Relaxed structures: In0.4375Ga0.5625As/In0.375Al0.25Ga0.375As on In0.5Al0.5As(001)

Each layer is strained to the substrate's lattice, and an alloy is one quasirandom cell.

A superlattice of the two layers (Al6As48Ga21In21), relaxed in r2SCAN:
96
Lattice="8.3099 0 0 0 8.3099 0 0 0 34.6876" pbc="T T T"
Ga 4.173 4.209 0.797
In 8.283 4.222 0.811
In 8.287 8.242 0.772
Ga 4.176 8.253 0.825
As 2.183 4.265 2.211
As 2.159 8.198 2.23
As 6.118 4.176 2.288
As 6.149 8.29 2.306
Ga 6.176 2.093 3.648
In 2.121 2.09 3.664
Ga 2.13 6.218 3.665
Ga 6.182 6.219 3.669
As 8.194 2.173 5.047
As 8.309 6.149 4.954
As 4.159 6.234 5.087
As 4.263 2.073 5.177
Ga 4.185 4.185 6.474
Ga 8.266 4.195 6.454
Ga 4.196 8.277 6.483
In 8.273 8.283 6.477
As 2.08 4.155 7.767
As 2.188 0.004 7.857
As 6.215 4.261 7.887
As 6.124 8.209 7.976
In 2.146 2.103 9.389
In 6.178 2.101 9.394
In 2.136 6.211 9.386
Ga 6.177 6.215 9.388
As 8.205 6.237 10.745
As 0.008 2.07 10.856
As 4.266 6.211 10.948
As 4.163 2.09 11.061
In 8.273 4.188 12.343
Ga 4.199 4.182 12.378
Ga 4.197 8.275 12.362
In 8.274 8.273 12.368
As 2.171 4.257 13.746
As 2.188 8.207 13.767
As 6.124 0.008 13.891
As 6.145 4.144 13.872
In 2.13 2.088 15.218
Ga 2.137 6.22 15.193
Ga 6.18 6.22 15.214
Ga 6.172 2.088 15.266
As 0.009 6.233 16.464
As 8.22 2.069 16.621
As 4.153 6.143 16.625
As 4.24 2.166 16.782
Al 4.172 4.211 18.138
In 8.299 4.212 18.122
In 8.294 8.247 18.126
In 4.167 8.254 18.177
As 2.185 4.261 19.575
As 6.13 4.276 19.605
As 2.061 8.205 19.709
As 6.245 8.191 19.737
In 2.111 2.116 21.088
In 6.201 2.115 21.092
Al 2.103 6.192 21.098
Ga 6.202 6.192 21.137
As 0.008 6.12 22.441
As 4.144 6.226 22.544
As 0.002 2.183 22.592
As 4.156 2.072 22.694
Ga 0.004 4.187 23.962
Ga 4.15 4.179 23.971
In 0.008 8.271 23.966
Ga 4.154 8.275 23.983
As 2.075 4.167 25.337
As 6.232 4.168 25.323
As 2.184 8.302 25.445
As 6.135 8.3 25.428
Al 2.105 2.112 26.733
Ga 6.2 2.113 26.733
Al 2.105 6.202 26.725
Ga 6.198 6.2 26.726
As 0.001 2.081 28.046
As 0 6.228 28
As 4.15 2.194 28.144
As 4.149 6.115 28.098
In 0.002 4.182 29.615
Al 4.158 4.186 29.602
In -0.001 8.281 29.602
In 4.154 8.283 29.563
As 6.121 4.242 31.068
As 2.197 4.252 31.077
As 6.21 8.225 31.144
As 2.099 8.217 31.156
Ga 6.178 6.217 32.54
In 2.142 2.097 32.578
In 6.171 2.097 32.579
Al 2.13 6.217 32.558
As 8.298 6.211 33.809
As 0.001 2.092 34.03
As 4.171 6.236 34.019
As 4.156 2.072 34.238
